Relaxed structures from a DFT study of these cases:
- tricarbonyl(trimethylenemethane)ruthenium adsorbed on a full inhibitor layer of CF3COOH (bound by CF3COOH + OH* → C2O2F3* + H2O; 3.4 per nm²) on amorphous SiO2 with 4.1 OH per nm²
- the reaction O-H* + Ru(tmm)(CO)3 → O-Ru(CO)3(tmm·H)* (Ru(tmm)(CO)3 = tricarbonyl(trimethylenemethane)ruthenium) at a full inhibitor layer of CF3COOH (bound by CF3COOH + OH* → C2O2F3* + H2O; 3.4 per nm²) on amorphous SiO2 with 4.1 OH per nm²
- the reaction [C2F3O2]* + Ru(tmm)(CO)3 → [C2F3O2]Ru(tmm)(CO)2* + CO (Ru(tmm)(CO)3 = tricarbonyl(trimethylenemethane)ruthenium) at a full inhibitor layer of CF3COOH (bound by CF3COOH + OH* → C2O2F3* + H2O; 3.4 per nm²) on amorphous SiO2 with 4.1 OH per nm²
- the reaction Ru(tmm)(CO)3 → Ru(tmm)(CO)2* + CO (Ru(tmm)(CO)3 = tricarbonyl(trimethylenemethane)ruthenium) at a full inhibitor layer of CF3COOH (bound by CF3COOH + OH* → C2O2F3* + H2O; 3.4 per nm²) on amorphous SiO2 with 4.1 OH per nm²
- tricarbonyl(trimethylenemethane)ruthenium adsorbed on a full inhibitor layer of CF3COOH (bound by CF3COOH + OH* → C2O2F3* + H2O; 3.4 per nm²), less one molecule per cell, on amorphous SiO2 with 4.1 OH per nm²
- the reaction O-H* + Ru(tmm)(CO)3 → O-Ru(CO)3(tmm·H)* (Ru(tmm)(CO)3 = tricarbonyl(trimethylenemethane)ruthenium) at a full inhibitor layer of CF3COOH (bound by CF3COOH + OH* → C2O2F3* + H2O; 3.4 per nm²), less one molecule per cell, on amorphous SiO2 with 4.1 OH per nm²
- the reaction [C2F3O2]* + Ru(tmm)(CO)3 → [C2F3O2]Ru(tmm)(CO)2* + CO (Ru(tmm)(CO)3 = tricarbonyl(trimethylenemethane)ruthenium) at a full inhibitor layer of CF3COOH (bound by CF3COOH + OH* → C2O2F3* + H2O; 3.4 per nm²), less one molecule per cell, on amorphous SiO2 with 4.1 OH per nm²
- the reaction Ru(tmm)(CO)3 → Ru(tmm)(CO)2* + CO (Ru(tmm)(CO)3 = tricarbonyl(trimethylenemethane)ruthenium) at a full inhibitor layer of CF3COOH (bound by CF3COOH + OH* → C2O2F3* + H2O; 3.4 per nm²), less one molecule per cell, on amorphous SiO2 with 4.1 OH per nm²

They can include metastable forms and reference structures, such as a clean host or a free molecule. Learned potentials proposed many of the starting structures, and made any amorphous part.

A slab (C15F12H14O67RuSi29), relaxed in r2SCAN+rVV10 with the first 34 atoms held:
138
Lattice="12.0481 0 0 -0.1842 12.0409 0 0 0 30" pbc="T T F"
H 6.495 8.504 6
H 1.397 2.37 6.221
H 5.891 4.253 6.189
H 11.44 11.547 6.235
O 0.269 11.591 6.618
O 0.771 2.226 6.933
O 8.161 3.645 7.092
H 10.633 4.226 7.212
Si 6.606 3.958 7.436
Si 6.571 8.685 7.449
Si 0.771 0.764 7.654
O 7.192 10.182 7.744
H 2.94 4.14 7.884
Si 9.444 3.98 8.027
O 5.941 2.668 8.148
O 7.549 7.546 8.092
O 5.076 8.57 8.086
O 2.237 0.405 8.21
O 6.488 5.182 8.481
O 9.145 0.083 8.704
O 11.695 0.874 8.784
O 9.067 5.368 8.81
O 3.884 10.753 8.875
O 9.703 2.679 8.951
Si 7.654 6.183 8.968
Si 7.948 10.878 9.001
Si 3.326 0.06 9.346
Si 10.2 1.178 9.301
Si 4.285 9.267 9.312
O 8.806 9.659 9.647
O 2.968 8.441 9.835
O 6.863 11.426 10.101
O 5.329 9.28 10.562
O 2.308 11.819 10.685
Si 2.999 4.305 9.325
O 3.027 5.899 9.463
O 4.473 1.161 9.657
Si 5.346 2.52 9.656
O 4.358 3.741 9.986
O 1.776 3.621 10.139
O 7.315 6.459 10.517
Si 2.866 7.026 10.577
O 6.509 2.662 10.786
O 10.32 1.093 10.906
Si 9.237 9.472 11.196
O 1.413 6.801 11.269
O 10.741 9.96 11.433
O 11.705 3.297 11.527
O 4.138 7.043 11.593
O 9.013 3.165 11.737
Si 1.276 3.323 11.653
O 9.027 7.966 11.731
Si 7.112 11.445 11.742
Si 10.436 2.379 11.897
Si 7.674 7.102 11.944
Si 4.973 8.417 11.933
Si 7.571 2.456 11.98
Si 1.995 0.302 12.125
O 7.849 0.876 12.08
O 8.282 10.408 12.079
O 1.934 1.934 12.189
O 0.316 11.801 12.284
O 6.423 7.976 12.493
O 1.672 4.58 12.633
Si 1.165 6.126 12.721
Si 11.45 10.579 12.742
O 3.98 9.254 12.887
O 6 11.121 12.877
O 7.99 5.937 13.014
O 2.742 11.614 13.216
O 11.678 6.165 13.286
O 0.221 9.326 13.34
O 10.745 1.83 13.382
O 7.083 2.852 13.493
O 1.919 7.163 13.73
O 10.394 11.24 13.805
Si 3.338 10.303 13.952
Si 10.258 0.678 14.377
O 9.354 4.146 14.369
Si 8.62 5.569 14.433
Si 1.141 8.464 14.356
Si 5.963 11.249 14.549
Si 7.353 1.844 14.743
O 6.134 0.83 14.819
O 8.733 1.004 14.758
Si 11.303 6.476 14.845
O 2.248 9.503 14.872
O 9.705 6.662 14.965
O 4.462 10.791 14.965
O 1.11 0.601 15.222
H 9.655 3.764 15.216
O 6.322 7.431 15.23
O 0.071 7.772 15.392
O 7.359 5.451 15.528
O 7.014 10.502 15.458
O 11.822 5.122 15.643
F 3.957 6.162 15.564
C 6.312 6.282 15.553
H 9.014 8.974 15.631
F 5.005 4.293 15.842
O 11.006 0.818 15.862
H 9.649 10.593 15.908
C 0.262 0.662 16.064
C 5.035 5.599 16.102
O 7.314 2.653 16.212
C 9.501 9.623 16.355
H 10.479 9.202 16.608
O 9.4 3.263 16.844
C 0.024 4.629 16.855
O 0.502 3.555 17.043
C 8.231 3.044 17.058
O 4.04 8.617 17.144
C 4.976 9.263 17.193
F 4.99 5.771 17.433
H 7.988 7.744 17.414
C 0.565 0.435 17.561
C 8.732 9.732 17.621
Ru 6.531 10.342 17.555
C 5.591 12.023 17.567
O 5.166 0.929 17.741
F 10.636 6.326 17.729
F 0.23 11.15 17.795
H 9.095 11.836 17.786
F 1.812 0.769 17.854
C 11.721 5.579 18.024
C 7.966 8.627 18.042
F 0.697 6.416 18.238
C 8.603 10.99 18.253
F 11.778 1.085 18.367
C 7.675 3.195 18.493
F 6.412 3.608 18.501
F 7.739 1.997 19.101
F 11.478 4.903 19.133
H 7.784 8.439 19.093
F 8.416 4.058 19.183
H 8.493 11.066 19.328
C 6.134 10.223 19.364
O 5.877 10.161 20.478

A slab (C15F12H14O67RuSi29), relaxed in r2SCAN+rVV10 with the first 34 atoms held:
138
Lattice="12.0481 0 0 -0.1842 12.0409 0 0 0 30" pbc="T T F"
H 6.495 8.504 6
H 1.397 2.37 6.221
H 5.891 4.253 6.189
H 11.44 11.547 6.235
O 0.269 11.591 6.618
O 0.771 2.226 6.933
O 8.161 3.645 7.092
H 10.633 4.226 7.212
Si 6.606 3.958 7.436
Si 6.571 8.685 7.449
Si 0.771 0.764 7.654
O 7.192 10.182 7.744
H 2.94 4.14 7.884
Si 9.444 3.98 8.027
O 5.941 2.668 8.148
O 7.549 7.546 8.092
O 5.076 8.57 8.086
O 2.237 0.405 8.21
O 6.488 5.182 8.481
O 9.145 0.083 8.704
O 11.695 0.874 8.784
O 9.067 5.368 8.81
O 3.884 10.753 8.875
O 9.703 2.679 8.951
Si 7.654 6.183 8.968
Si 7.948 10.878 9.001
Si 3.326 0.06 9.346
Si 10.2 1.178 9.301
Si 4.285 9.267 9.312
O 8.806 9.659 9.647
O 2.968 8.441 9.835
O 6.863 11.426 10.101
O 5.329 9.28 10.562
O 2.308 11.819 10.685
Si 3 4.305 9.325
O 3.028 5.899 9.463
O 4.473 1.161 9.657
Si 5.346 2.52 9.656
O 4.359 3.741 9.986
O 1.776 3.621 10.139
O 7.315 6.459 10.517
Si 2.866 7.026 10.576
O 6.509 2.661 10.788
O 10.32 1.093 10.906
Si 9.237 9.472 11.196
O 1.413 6.8 11.267
O 10.74 9.961 11.433
O 11.705 3.296 11.527
O 4.138 7.043 11.593
O 9.013 3.164 11.738
Si 1.276 3.323 11.653
O 9.028 7.966 11.731
Si 7.111 11.445 11.742
Si 10.436 2.378 11.897
Si 7.675 7.102 11.944
Si 4.973 8.417 11.933
Si 7.571 2.455 11.981
Si 1.995 0.302 12.125
O 7.851 0.875 12.08
O 8.281 10.406 12.08
O 1.934 1.934 12.189
O 0.315 11.801 12.284
O 6.424 7.976 12.492
O 1.671 4.58 12.633
Si 1.164 6.126 12.72
Si 11.45 10.58 12.742
O 3.981 9.254 12.887
O 5.999 11.123 12.876
O 7.99 5.938 13.014
O 2.743 11.614 13.215
O 11.676 6.167 13.284
O 0.222 9.326 13.34
O 10.744 1.829 13.382
O 7.084 2.85 13.494
O 1.918 7.163 13.729
O 10.394 11.238 13.807
Si 3.339 10.303 13.951
Si 10.259 0.677 14.378
O 9.355 4.147 14.369
Si 8.62 5.57 14.434
Si 1.142 8.464 14.356
Si 5.964 11.248 14.549
Si 7.354 1.843 14.746
O 6.136 0.828 14.823
O 8.734 1.002 14.76
Si 11.303 6.476 14.843
O 2.248 9.503 14.871
O 9.705 6.663 14.967
O 4.462 10.791 14.964
O 1.112 0.596 15.221
H 9.656 3.765 15.216
O 6.303 7.419 15.219
O 0.072 7.771 15.392
O 7.358 5.45 15.527
F 3.947 6.135 15.54
C 6.301 6.269 15.54
O 7.015 10.497 15.455
O 11.824 5.122 15.64
H 9.008 9.036 15.599
F 5.006 4.268 15.792
O 11.009 0.821 15.862
H 9.727 10.606 15.963
C 0.266 0.662 16.064
C 5.027 5.57 16.073
O 7.318 2.652 16.215
C 9.515 9.624 16.36
H 10.464 9.14 16.608
O 9.405 3.262 16.842
C 0.033 4.628 16.849
O 0.517 3.556 17.033
C 8.238 3.039 17.06
O 4.048 8.589 17.128
C 4.974 9.248 17.181
F 4.974 5.72 17.407
H 7.983 7.736 17.368
Ru 6.527 10.326 17.549
C 0.569 0.44 17.561
C 8.731 9.717 17.619
C 5.592 12.009 17.569
F 10.637 6.313 17.732
F 1.819 0.766 17.85
O 5.169 0.915 17.75
F 0.225 11.158 17.801
H 9.098 11.816 17.818
C 11.729 5.574 18.021
C 7.957 8.606 18.013
F 0.7 6.417 18.232
C 8.6 10.965 18.268
F 11.789 1.1 18.366
C 7.686 3.178 18.497
F 6.427 3.603 18.512
F 7.739 1.972 19.09
F 11.495 4.894 19.13
H 7.77 8.396 19.059
F 8.436 4.025 19.197
H 8.479 11.026 19.343
C 6.131 10.189 19.358
O 5.871 10.122 20.47

A slab (C8F12H8O64Si29), relaxed in r2SCAN+rVV10 with the first 34 atoms held:
121
Lattice="12.0481 0 0 -0.1842 12.0409 0 0 0 27.5" pbc="T T F"
H 6.495 8.504 6
H 1.397 2.37 6.221
H 5.891 4.253 6.189
H 11.44 11.547 6.235
O 0.269 11.591 6.618
O 0.771 2.226 6.933
O 8.161 3.645 7.092
H 10.633 4.226 7.212
Si 6.606 3.958 7.436
Si 6.571 8.685 7.449
Si 0.771 0.764 7.654
O 7.192 10.182 7.743
H 2.94 4.14 7.884
Si 9.444 3.98 8.027
O 5.941 2.668 8.148
O 7.549 7.546 8.092
O 5.076 8.57 8.086
O 2.237 0.405 8.21
O 6.488 5.182 8.481
O 9.145 0.083 8.704
O 11.695 0.874 8.784
O 9.067 5.368 8.81
O 3.884 10.753 8.875
O 9.703 2.679 8.951
Si 7.654 6.183 8.968
Si 7.948 10.878 9
Si 3.326 0.06 9.347
Si 10.2 1.178 9.301
Si 4.285 9.267 9.312
O 8.806 9.659 9.647
O 2.968 8.441 9.835
O 6.863 11.426 10.101
O 5.329 9.28 10.562
O 2.308 11.819 10.685
Si 3.007 4.305 9.335
O 2.993 5.899 9.479
O 4.467 1.168 9.659
Si 5.357 2.52 9.663
O 4.383 3.756 9.984
O 1.805 3.599 10.165
O 7.32 6.459 10.519
Si 2.842 7.029 10.597
O 6.528 2.626 10.796
O 10.35 1.103 10.899
Si 9.209 9.488 11.21
O 1.417 6.781 11.34
O 10.698 10.026 11.452
O 11.745 3.294 11.579
O 4.138 7.04 11.587
O 9.045 3.181 11.739
Si 1.318 3.328 11.691
O 9.034 7.973 11.729
Si 7.106 11.486 11.715
Si 10.461 2.378 11.903
Si 7.693 7.089 11.948
Si 4.982 8.401 11.924
Si 7.612 2.45 11.985
Si 2.023 0.299 12.138
O 7.942 0.872 12.079
O 8.186 10.364 12.086
O 1.974 1.93 12.222
O 0.334 11.833 12.373
O 6.426 7.948 12.511
O 1.74 4.575 12.667
O 5.872 11.305 12.742
Si 1.229 6.117 12.825
Si 11.435 10.602 12.767
O 4.017 9.258 12.892
O 8.043 5.929 13.011
O 2.789 11.636 13.243
O 0.269 9.357 13.288
O 10.719 1.79 13.373
O 7.128 2.833 13.495
O 11.779 6.078 13.489
O 1.971 7.24 13.747
O 10.341 11.211 13.826
Si 3.397 10.31 13.964
Si 10.269 0.661 14.411
Si 1.176 8.532 14.35
Si 5.971 11.327 14.401
O 9.332 4.219 14.543
Si 8.642 5.667 14.475
F 4.6 5.62 14.631
Si 7.405 1.902 14.803
O 6.229 0.824 14.878
O 8.795 1.076 14.9
O 9.703 6.811 14.923
O 2.283 9.565 14.882
Si 11.304 6.601 14.964
O 7.251 10.54 14.956
O 4.577 10.747 14.953
H 7.192 9.583 15.081
H 9.805 3.922 15.338
O 0.084 7.926 15.396
O 7.314 5.669 15.493
O 6.701 7.835 15.452
C 6.449 6.671 15.584
O 11.303 0.697 15.717
O 11.991 2.846 15.725
C 5.004 6.156 15.796
O 1.725 5.313 15.976
C 0.052 1.701 16.055
F 4.197 7.161 16.108
F 1.913 0.268 16.21
O 7.203 2.809 16.177
O 11.54 5.524 16.208
C 0.73 5.233 16.632
F 4.941 5.223 16.741
C 1.221 1.179 16.918
C 8.048 3.142 17.135
O 9.248 3.148 17.076
F 2.042 2.166 17.248
F 0.771 0.593 18.029
C 0.724 4.887 18.138
C 7.324 3.609 18.423
F 11.975 3.851 18.416
F 6.065 3.19 18.485
F 7.331 4.953 18.455
F 1.951 4.617 18.558
F 0.267 5.954 18.814
F 7.982 3.162 19.49

A slab (C15F12H14O67RuSi29), relaxed in r2SCAN+rVV10 with the first 34 atoms held:
138
Lattice="12.0481 0 0 -0.1842 12.0409 0 0 0 30" pbc="T T F"
H 6.495 8.504 6
H 1.397 2.37 6.221
H 5.891 4.253 6.189
H 11.44 11.547 6.235
O 0.269 11.591 6.618
O 0.771 2.226 6.933
O 8.161 3.645 7.092
H 10.633 4.226 7.212
Si 6.606 3.958 7.436
Si 6.571 8.685 7.449
Si 0.771 0.764 7.654
O 7.192 10.182 7.744
H 2.94 4.14 7.884
Si 9.444 3.98 8.027
O 5.941 2.668 8.148
O 7.549 7.546 8.092
O 5.076 8.57 8.086
O 2.237 0.405 8.21
O 6.488 5.182 8.481
O 9.145 0.083 8.704
O 11.695 0.874 8.784
O 9.067 5.368 8.81
O 3.884 10.753 8.875
O 9.703 2.679 8.951
Si 7.654 6.183 8.968
Si 7.948 10.878 9.001
Si 3.326 0.06 9.346
Si 10.2 1.178 9.301
Si 4.285 9.267 9.312
O 8.806 9.659 9.647
O 2.968 8.441 9.835
O 6.863 11.426 10.101
O 5.329 9.28 10.562
O 2.308 11.819 10.685
Si 3.011 4.307 9.333
O 3.003 5.901 9.484
O 4.47 1.166 9.662
Si 5.359 2.519 9.665
O 4.383 3.754 9.984
O 1.805 3.603 10.157
O 7.313 6.463 10.512
Si 2.843 7.03 10.6
O 6.527 2.627 10.802
O 10.344 1.099 10.901
Si 9.229 9.479 11.199
O 1.416 6.785 11.337
O 10.721 10.011 11.421
O 11.741 3.298 11.555
O 4.135 7.048 11.597
O 9.045 3.172 11.745
Si 1.313 3.333 11.68
O 9.045 7.966 11.72
Si 7.123 11.469 11.722
Si 10.466 2.378 11.902
Si 7.698 7.091 11.936
Si 4.983 8.407 11.926
Si 7.609 2.449 11.993
Si 2.019 0.306 12.134
O 7.921 0.867 12.088
O 8.219 10.363 12.085
O 1.969 1.936 12.214
O 0.332 11.836 12.362
O 6.436 7.959 12.491
O 1.729 4.577 12.66
Si 11.436 10.6 12.743
Si 1.219 6.119 12.82
O 5.939 11.225 12.804
O 4.025 9.266 12.901
O 8.044 5.919 12.983
O 2.785 11.643 13.238
O 0.271 9.361 13.273
O 10.758 1.798 13.37
O 7.14 2.838 13.506
O 11.763 6.088 13.47
O 1.962 7.238 13.746
O 10.318 11.206 13.776
Si 3.384 10.317 13.964
Si 1.163 8.533 14.342
Si 10.304 0.654 14.392
Si 8.649 5.647 14.442
O 9.369 4.217 14.507
F 4.579 5.542 14.546
Si 5.96 11.327 14.456
Si 7.436 1.913 14.818
O 6.262 0.827 14.871
O 8.836 1.097 14.888
O 9.685 6.809 14.907
O 2.271 9.566 14.877
Si 11.288 6.602 14.95
O 4.546 10.774 14.968
H 7.172 9.541 15.076
O 6.687 7.773 15.206
O 7.175 10.508 15.177
H 9.719 3.92 15.371
C 6.433 6.624 15.447
O 0.064 7.931 15.38
O 7.304 5.629 15.451
O 11.38 0.599 15.655
C 4.984 6.135 15.682
O 1.703 5.213 15.889
F 4.184 7.165 15.935
O 11.809 2.784 15.994
C -0.008 1.625 16.176
O 7.205 2.792 16.196
O 11.541 5.535 16.192
F 1.979 0.358 16.25
C 0.734 5.227 16.589
F 4.909 5.259 16.675
C 1.177 1.113 17.025
C 7.965 3.331 17.134
O 9.138 3.578 17.067
H 8.514 8.238 17.141
H 5.991 8.211 17.434
F 1.883 2.127 17.501
Ru 7.27 10.772 17.587
C 8.794 0.036 17.698
C 5.769 11.903 17.783
O 1.196 9.392 17.95
F 0.746 0.362 18.038
O 5.007 0.474 18.013
O 9.608 0.803 17.992
C 8.553 8.96 17.951
C 0.783 5.025 18.12
C 6.129 8.931 18.225
C 2.298 9.292 18.158
H 9.538 9.171 18.35
F 5.92 3.27 18.392
C 7.177 3.69 18.417
F 11.95 4.124 18.545
F 2 4.673 18.508
F 7.184 5.025 18.557
F 0.483 6.209 18.691
H 5.252 9.149 18.82
C 7.417 9.109 18.802
F 7.793 3.153 19.47
C 7.488 10.271 19.658
H 8.448 10.55 20.076
H 6.628 10.511 20.271

A slab (C14F12H14O66RuSi29), relaxed in r2SCAN+rVV10 with the first 34 atoms held:
136
Lattice="12.0481 0 0 -0.1842 12.0409 0 0 0 30" pbc="T T F"
H 6.495 8.504 6
H 1.397 2.37 6.221
H 5.891 4.253 6.189
H 11.44 11.547 6.235
O 0.269 11.591 6.618
O 0.771 2.226 6.933
O 8.161 3.645 7.092
H 10.633 4.226 7.212
Si 6.606 3.958 7.436
Si 6.571 8.685 7.449
Si 0.771 0.764 7.654
O 7.192 10.182 7.744
H 2.94 4.14 7.884
Si 9.444 3.98 8.027
O 5.941 2.668 8.148
O 7.549 7.546 8.092
O 5.076 8.57 8.086
O 2.237 0.405 8.21
O 6.488 5.182 8.481
O 9.145 0.083 8.704
O 11.695 0.874 8.784
O 9.067 5.368 8.81
O 3.884 10.753 8.875
O 9.703 2.679 8.951
Si 7.654 6.183 8.968
Si 7.948 10.878 9.001
Si 3.326 0.06 9.346
Si 10.2 1.178 9.301
Si 4.285 9.267 9.312
O 8.806 9.659 9.647
O 2.968 8.441 9.835
O 6.863 11.426 10.101
O 5.329 9.28 10.562
O 2.308 11.819 10.685
Si 3.011 4.308 9.333
O 3.002 5.901 9.486
O 4.47 1.166 9.662
Si 5.359 2.519 9.665
O 4.384 3.755 9.983
O 1.807 3.603 10.158
O 7.314 6.462 10.513
Si 2.843 7.031 10.601
O 6.526 2.627 10.803
O 10.344 1.099 10.901
Si 9.23 9.478 11.199
O 1.416 6.787 11.34
O 10.723 10.01 11.421
O 11.74 3.3 11.553
O 4.135 7.048 11.598
O 9.044 3.173 11.741
Si 1.312 3.333 11.681
O 9.046 7.966 11.72
Si 7.123 11.469 11.721
Si 10.466 2.38 11.899
Si 7.698 7.092 11.936
Si 4.983 8.408 11.927
Si 7.609 2.449 11.993
Si 2.021 0.305 12.135
O 7.921 0.867 12.091
O 8.221 10.363 12.085
O 1.967 1.935 12.214
O 0.335 11.832 12.366
O 6.436 7.961 12.489
O 1.728 4.577 12.662
Si 11.436 10.598 12.745
Si 1.219 6.12 12.824
O 5.939 11.222 12.801
O 4.024 9.265 12.903
O 8.043 5.92 12.985
O 2.792 11.643 13.235
O 0.263 9.356 13.28
O 10.755 1.801 13.368
O 7.144 2.84 13.507
O 11.764 6.09 13.476
O 1.961 7.238 13.751
O 10.314 11.208 13.772
Si 3.385 10.317 13.966
Si 1.163 8.533 14.349
Si 10.304 0.656 14.39
Si 8.65 5.649 14.444
O 9.369 4.22 14.509
Si 5.961 11.327 14.452
F 4.593 5.463 14.603
Si 7.438 1.913 14.818
O 6.263 0.828 14.864
O 8.838 1.098 14.895
O 9.685 6.814 14.906
O 2.268 9.571 14.877
Si 11.287 6.604 14.956
O 4.55 10.772 14.968
H 7.188 9.551 15.069
O 6.681 7.77 15.196
O 7.182 10.516 15.173
H 9.724 3.917 15.37
C 6.432 6.622 15.448
O 0.066 7.931 15.391
O 7.307 5.63 15.456
O 11.394 0.597 15.64
C 4.987 6.129 15.701
O 1.693 5.217 15.929
F 4.176 7.164 15.89
O 11.82 2.78 15.998
F 2.1 0.549 16.053
C 0.015 1.619 16.155
O 7.203 2.792 16.196
O 11.526 5.533 16.196
C 0.712 5.223 16.614
F 4.92 5.315 16.747
C 1.243 1.102 16.936
C 7.982 3.309 17.132
O 9.161 3.523 17.059
H 8.439 8.205 17.109
H 5.898 8.294 17.348
F 1.859 2.096 17.555
Ru 7.284 10.777 17.587
C 8.672 12.032 17.727
F 0.901 0.172 17.825
C 5.83 11.964 17.782
C 8.487 8.907 17.935
O 5.086 0.566 18.004
O 9.689 0.735 18.026
C 0.731 5.007 18.143
C 6.057 8.981 18.165
F 5.944 3.319 18.403
C 7.215 3.69 18.421
H 9.47 9.073 18.358
F 11.896 4.095 18.542
F 1.943 4.658 18.551
F 7.274 5.023 18.566
F 0.411 6.182 18.719
C 7.343 9.085 18.767
H 5.185 9.221 18.758
F 7.819 3.126 19.467
C 7.444 10.225 19.649
H 8.406 10.452 20.094
H 6.583 10.485 20.252

A slab (C15F12H14O67RuSi29), relaxed in r2SCAN+rVV10 with the first 34 atoms held:
138
Lattice="12.0481 0 0 -0.1842 12.0409 0 0 0 30" pbc="T T F"
H 6.495 8.504 6
H 1.397 2.37 6.221
H 5.891 4.253 6.189
H 11.44 11.547 6.235
O 0.269 11.591 6.618
O 0.771 2.226 6.933
O 8.161 3.645 7.092
H 10.633 4.226 7.212
Si 6.606 3.958 7.436
Si 6.571 8.685 7.449
Si 0.771 0.764 7.654
O 7.192 10.182 7.744
H 2.94 4.14 7.884
Si 9.444 3.98 8.027
O 5.941 2.668 8.148
O 7.549 7.546 8.092
O 5.076 8.57 8.086
O 2.237 0.405 8.21
O 6.488 5.182 8.481
O 9.145 0.083 8.704
O 11.695 0.874 8.784
O 9.067 5.368 8.81
O 3.884 10.753 8.875
O 9.703 2.679 8.951
Si 7.654 6.183 8.968
Si 7.948 10.878 9.001
Si 3.326 0.06 9.346
Si 10.2 1.178 9.301
Si 4.285 9.267 9.312
O 8.806 9.659 9.647
O 2.968 8.441 9.835
O 6.863 11.426 10.101
O 5.329 9.28 10.562
O 2.308 11.819 10.685
Si 3.012 4.294 9.328
O 3.027 5.891 9.452
O 4.477 1.159 9.655
Si 5.359 2.513 9.661
O 4.379 3.741 9.992
O 1.796 3.587 10.137
O 7.319 6.447 10.527
Si 2.85 7.017 10.567
O 6.545 2.616 10.778
O 10.342 1.11 10.909
Si 9.177 9.478 11.221
O 1.407 6.761 11.264
O 10.65 10.023 11.498
O 11.741 3.283 11.581
O 4.135 7.031 11.573
Si 1.317 3.314 11.666
Si 7.076 11.505 11.702
O 9.042 3.174 11.797
O 8.998 7.969 11.753
Si 10.464 2.369 11.937
Si 4.964 8.396 11.921
Si 7.601 2.444 11.991
Si 7.662 7.072 11.967
Si 2.003 0.287 12.137
O 7.95 0.865 12.077
O 8.128 10.347 12.105
O 1.964 1.919 12.208
O 0.31 11.81 12.313
O 6.406 7.952 12.527
O 1.751 4.574 12.613
O 5.807 11.362 12.686
Si 1.223 6.112 12.752
Si 11.408 10.621 12.795
O 4.002 9.254 12.882
O 7.989 5.938 13.065
O 2.769 11.604 13.223
O 10.741 1.823 13.434
O 11.757 6.078 13.371
O 0.192 9.369 13.372
O 7.038 2.807 13.476
O 1.95 7.259 13.652
O 10.315 11.259 13.842
Si 3.363 10.29 13.962
H 7.768 10.136 14.058
F 5.08 5.828 14.267
Si 1.156 8.503 14.348
Si 5.914 11.322 14.341
Si 10.229 0.7 14.46
Si 8.585 5.699 14.537
O 9.188 4.215 14.642
Si 7.323 1.903 14.799
O 7.17 10.405 14.767
O 6.181 0.787 14.905
O 8.724 1.101 14.855
Si 11.321 6.517 14.882
O 9.737 6.788 14.888
O 2.268 9.526 14.883
O 4.55 10.735 14.942
O 1.031 0.263 15.236
O 0.127 7.795 15.397
H 9.493 3.893 15.514
O 1.738 5.067 15.473
C 5.048 6.367 15.494
F 4.245 7.425 15.475
O 7.381 5.87 15.65
O 10.996 0.737 15.936
O 11.602 5.285 15.976
C 6.458 6.767 15.968
H 9.173 9.851 15.965
C 0.21 0.366 16.104
O 7.107 2.821 16.162
C 0.795 4.844 16.178
F 4.558 5.458 16.339
O 6.614 7.737 16.665
H 10.596 9.175 16.925
C 9.588 9.567 16.924
O 9.139 3.127 17.099
C 7.94 3.087 17.16
H 7.268 10.907 17.18
F 0.031 2.959 17.373
C 0.889 3.991 17.458
C 0.563 0.006 17.567
F 2.116 3.514 17.604
F 0.591 10.719 17.621
F 1.692 0.617 17.923
C 3.921 9.23 18.066
C 9.1 10.208 18.102
O 4.356 10.266 18.131
C 7.734 10.606 18.11
C 9.098 6.773 18.215
Ru 8.139 8.381 18.166
F 6.559 4.609 18.303
O 9.765 5.834 18.293
F 11.654 0.318 18.43
C 7.164 3.418 18.454
F 0.571 4.719 18.525
F 6.228 2.497 18.691
H 7.304 10.999 19.023
C 9.524 9.556 19.319
H 10.529 9.151 19.363
F 7.985 3.482 19.487
C 6.984 7.965 19.606
H 9.13 9.918 20.261
O 6.354 7.769 20.546
